Relaxed crystal structures

PdNbO4 (I4/mcm), relaxed in r2SCAN:
{"group": "I4/mcm", "cell": {"a": 4.963, "c": 10.114}, "sites": [["Pd", "4d", 0, 0.5, 0], ["Nb", "4a", 0, 0, 0.25], ["O", "16l", 0.1938, 0.6938, 0.1406]]}

PdNbO4 (P21/c), relaxed in r2SCAN:
{"group": "P2_1/c", "cell": {"a": 6.127, "b": 4.839, "c": 5.612, "beta": 122.11}, "sites": [["Pd", "2a", 0, 0, 0], ["Nb", "2b", 0.5, 0, 0], ["O", "4e", 0.1606, 0.3207, 0.3054], ["O", "4e", 0.6326, 0.3008, 0.2961]]}

PdNbO4 (P21/c), no spin, relaxed in r2SCAN:
{"group": "P2_1/c", "cell": {"a": 5.65, "b": 4.836, "c": 5.632, "beta": 114.31}, "sites": [["Pd", "2a", 0, 0, 0], ["Nb", "2d", 0.5, 0, 0.5], ["O", "4e", 0.1602, 0.18, 0.3573], ["O", "4e", 0.3635, 0.6952, 0.6599]]}

PdNbO4 (P2/c), relaxed in r2SCAN:
{"group": "P2/c", "cell": {"a": 4.656, "b": 5.652, "c": 5.216, "beta": 87.01}, "sites": [["Pd", "2f", 0.5, 0.6557, 0.25], ["Nb", "2e", 0, 0.1755, 0.25], ["O", "4g", 0.2236, 0.8946, 0.4231], ["O", "4g", 0.2566, 0.3928, 0.3947]]}

PdNbO4 (P21/c), relaxed in r2SCAN:
{"group": "P2_1/c", "cell": {"a": 10.391, "b": 4.844, "c": 5.635, "beta": 94.92}, "sites": [["Pd", "2a", 0, 0, 0], ["Pd", "2d", 0.5, 0, 0.5], ["Nb", "4e", 0.2484, -0.0045, 0.7205], ["O", "4e", 0.0799, 0.3248, 0.2255], ["O", "4e", 0.1816, 0.8043, 0.0127], ["O", "4e", 0.3154, 0.2978, 0.9704], ["O", "4e", 0.4185, 0.8182, 0.7739]]}

PdNbO4 (C2/c), relaxed in r2SCAN:
{"group": "C2/c", "cell": {"a": 22.564, "b": 4.785, "c": 5.637, "beta": 91.36}, "sites": [["Pd", "4a", 0, 0, 0], ["Pd", "4d", 0.25, 0.25, 0.5], ["Nb", "8f", 0.8646, 0.2512, 0.6733], ["O", "8f", 0.7819, 0.5721, 0.2012], ["O", "8f", 0.8288, 0.0617, -0.0097], ["O", "8f", 0.8865, 0.5433, 0.9202], ["O", "8f", 0.9397, 0.0768, 0.7457]]}

PdNbO4 (P2/c), relaxed in r2SCAN:
{"group": "P2/c", "cell": {"a": 9.554, "b": 5.613, "c": 5.248, "beta": 83.46}, "sites": [["Pd", "2e", 0, 0.6434, 0.25], ["Pd", "2f", 0.5, 0.6607, 0.25], ["Nb", "4g", 0.2455, 0.1704, 0.2224], ["O", "4g", 0.1086, 0.3839, 0.0549], ["O", "4g", 0.1278, 0.8837, 0.0544], ["O", "4g", 0.3498, 0.9031, 0.3751], ["O", "4g", 0.3571, 0.408, 0.3009]]}

PdNbO4 (P21/c), relaxed in r2SCAN:
{"group": "P2_1/c", "cell": {"a": 32.088, "b": 4.74, "c": 5.506, "beta": 92.45}, "sites": [["Pd", "2a", 0, 0, 0], ["Pd", "4e", 0.0769, 0.002, 0.6896], ["Pd", "4e", 0.4406, 0.0112, 0.001], ["Pd", "2d", 0.5, 0, 0.5], ["Nb", "4e", 0.1585, -0.0057, 0.3676], ["Nb", "4e", 0.2667, -0.0156, 0.5512], ["Nb", "4e", 0.3554, 0.0184, 0.2371], ["O", "4e", 0.0193, 0.3509, 0.1803], ["O", "4e", 0.0581, 0.8503, 0.0103], ["O", "4e", 0.0995, 0.3355, 0.884], ["O", "4e", 0.134, 0.827, 0.6975], ["O", "4e", 0.1726, 0.3132, 0.602], ["O", "4e", 0.2133, 0.8419, 0.4678], ["O", "4e", 0.2561, 0.3051, 0.3174], ["O", "4e", 0.2952, 0.8204, 0.2325], ["O", "4e", 0.3284, 0.3123, 0.0413], ["O", "4e", 0.368, 0.7179, 0.4832], ["O", "4e", 0.4098, 0.2055, 0.272], ["O", "4e", 0.4698, 0.762, 0.7476]]}

PdNbO4 (Imm2), relaxed in r2SCAN:
{"group": "Imm2", "cell": {"a": 5.723, "b": 12.593, "c": 4.88}, "sites": [["Pd", "4c", 0.249, 0, 0], ["Nb", "4d", 0, 0.2649, 0.1966], ["O", "4d", 0, 0.1015, 0.0599], ["O", "4d", 0, 0.3985, 0.4188], ["O", "8e", 0.249, 0.2956, 0.9728]]}

PdNbO4 (P2/c), relaxed in r2SCAN:
{"group": "P2/c", "cell": {"a": 32.162, "b": 4.774, "c": 5.493, "beta": 91.45}, "sites": [["Pd", "4g", 0.0302, 0.7492, 0.9992], ["Pd", "4g", 0.09, 0.7622, 0.4751], ["Pd", "4g", 0.1696, 0.7517, 0.1587], ["Nb", "4g", 0.2514, 0.7435, 0.829], ["Nb", "4g", 0.359, 0.7371, 0.01], ["Nb", "4g", 0.446, 0.7628, 0.6641], ["O", "2e", 0, -0.0067, 0.25], ["O", "4g", 0.0602, 0.4786, 0.2466], ["O", "4g", 0.1119, 0.0879, 0.6634], ["O", "4g", 0.1507, 0.5879, 0.4767], ["O", "4g", 0.1916, 0.085, 0.3509], ["O", "4g", 0.2259, 0.576, 0.1591], ["O", "4g", 0.2641, 0.0631, 0.059], ["O", "4g", 0.305, 0.5955, 0.924], ["O", "4g", 0.3475, 0.059, 0.777], ["O", "4g", 0.3855, 0.5744, 0.6782], ["O", "4g", 0.4195, 0.0743, 0.4958], ["O", "4g", 0.4576, 0.4411, 0.8972], ["O", "2f", 0.5, 0.0947, 0.25]]}

PdNbO4 (I41md), relaxed in r2SCAN:
{"group": "I4_1md", "cell": {"a": 6.779, "c": 6.115}, "sites": [["Pd", "4a", 0, 0, 0], ["Nb", "4a", 0, 0, 0.5042], ["O", "8b", 0, 0.3106, -0.0078], ["O", "8b", 0, 0.3007, 0.5107]]}

PdNbO4 (C2/c), no spin, relaxed in r2SCAN:
{"group": "C2/c", "cell": {"a": 67.81, "b": 4.779, "c": 5.633, "beta": 91.68}, "sites": [["Pd", "4d", 0.25, 0.25, 0.5], ["Pd", "8f", 0.7858, 0.2501, 0.6834], ["Pd", "8f", 0.8691, 0.0022, 0.6892], ["Pd", "4b", 0, 0.5, 0], ["Nb", "8f", 0.8239, 0.2505, 0.3567], ["Nb", "8f", 0.9144, 0.247, 0.5133], ["Nb", "8f", 0.9548, 0.2529, 0.1738], ["O", "8f", 0.7587, 0.6001, 0.1818], ["O", "8f", 0.7773, 0.0988, 0.0024], ["O", "8f", 0.7961, 0.5824, 0.8799], ["O", "8f", 0.8126, 0.0689, 0.6798], ["O", "8f", 0.831, 0.5497, 0.6002], ["O", "8f", 0.8493, 0.0815, 0.4333], ["O", "8f", 0.8893, 0.0815, 0.4441], ["O", "8f", 0.9078, 0.5434, 0.2672], ["O", "8f", 0.927, 0.0605, 0.1946], ["O", "8f", 0.9423, 0.4397, 0.4933], ["O", "8f", 0.9616, 0.9571, 0.421], ["O", "8f", 0.9799, 0.4198, 0.2448]]}

PdNbO4 (Pnna), relaxed in r2SCAN:
{"group": "Pnna", "cell": {"a": 5.717, "b": 22.503, "c": 4.67}, "sites": [["Pd", "4a", 0, 0, 0], ["Pd", "4d", 0.4835, 0.25, 0.25], ["Nb", "8e", 0.6999, 0.8658, 0.2546], ["O", "8e", 0.2579, 0.7873, 0.5198], ["O", "8e", 0.9996, 0.8261, 0.032], ["O", "8e", 0.9688, 0.8911, 0.5101], ["O", "8e", 0.7516, 0.939, 0.0539]]}

PdNbO4 (Pc), relaxed in r2SCAN:
{"group": "Pc", "cell": {"a": 21.114, "b": 4.759, "c": 5.494, "beta": 91.15}, "sites": [["Pd", "2a", 0, 0.2411, 0], ["Pd", "2a", 0.0889, 0.2438, 0.4756], ["Pd", "2a", 0.6353, 0.2469, 0.682], ["Pd", "2a", 0.7514, 0.253, 0.0208], ["Nb", "2a", 0.2135, 0.2333, 0.1143], ["Nb", "2a", 0.3472, 0.2648, 0.4792], ["Nb", "2a", 0.5112, 0.2563, 0.3295], ["Nb", "2a", 0.8758, 0.2401, 0.3729], ["O", "2a", 0.0445, 0.4752, 0.7378], ["O", "2a", 0.1333, 0.0566, 0.1931], ["O", "2a", 0.1928, 0.4514, 0.8499], ["O", "2a", 0.2539, 0.0704, 0.4506], ["O", "2a", 0.3044, 0.4272, 0.1452], ["O", "2a", 0.3632, 0.0575, 0.7504], ["O", "2a", 0.4283, 0.4066, 0.4106], ["O", "2a", 0.4903, 0.0629, 0.0586], ["O", "2a", 0.5487, 0.4234, 0.6686], ["O", "2a", 0.6011, 0.0859, 0.3675], ["O", "2a", 0.6642, 0.4014, 0.0098], ["O", "2a", 0.7225, 0.0991, 0.6928], ["O", "2a", 0.787, 0.416, 0.3333], ["O", "2a", 0.8376, 0.0736, 0.0362], ["O", "2a", 0.8995, 0.4505, 0.6363], ["O", "2a", 0.9557, 0.0571, 0.2823]]}

PdNbO4 (P21/c), no spin, relaxed in r2SCAN:
{"group": "P2_1/c", "cell": {"a": 31.796, "b": 4.758, "c": 5.492, "beta": 89.48}, "sites": [["Pd", "2a", 0, 0, 0], ["Pd", "4e", 0.0775, 0.0018, 0.6658], ["Pd", "4e", 0.4401, 0.0089, 0.4824], ["Pd", "2b", 0.5, 0, 0], ["Nb", "4e", 0.1596, 0.9946, 0.3181], ["Nb", "4e", 0.2686, 0.9852, 0.4739], ["Nb", "4e", 0.3573, 0.0163, 0.1152], ["O", "4e", 0.0195, 0.3506, 0.1742], ["O", "4e", 0.0586, 0.8498, 0.9925], ["O", "4e", 0.1002, 0.3355, 0.8529], ["O", "4e", 0.1351, 0.8268, 0.6562], ["O", "4e", 0.174, 0.3133, 0.5482], ["O", "4e", 0.215, 0.8434, 0.4029], ["O", "4e", 0.2583, 0.3078, 0.2457], ["O", "4e", 0.2973, 0.8231, 0.1426], ["O", "4e", 0.3308, 0.3208, 0.9504], ["O", "4e", 0.3714, 0.799, 0.8521], ["O", "4e", 0.4108, 0.1944, 0.1986], ["O", "4e", 0.4696, 0.7651, 0.7454]]}
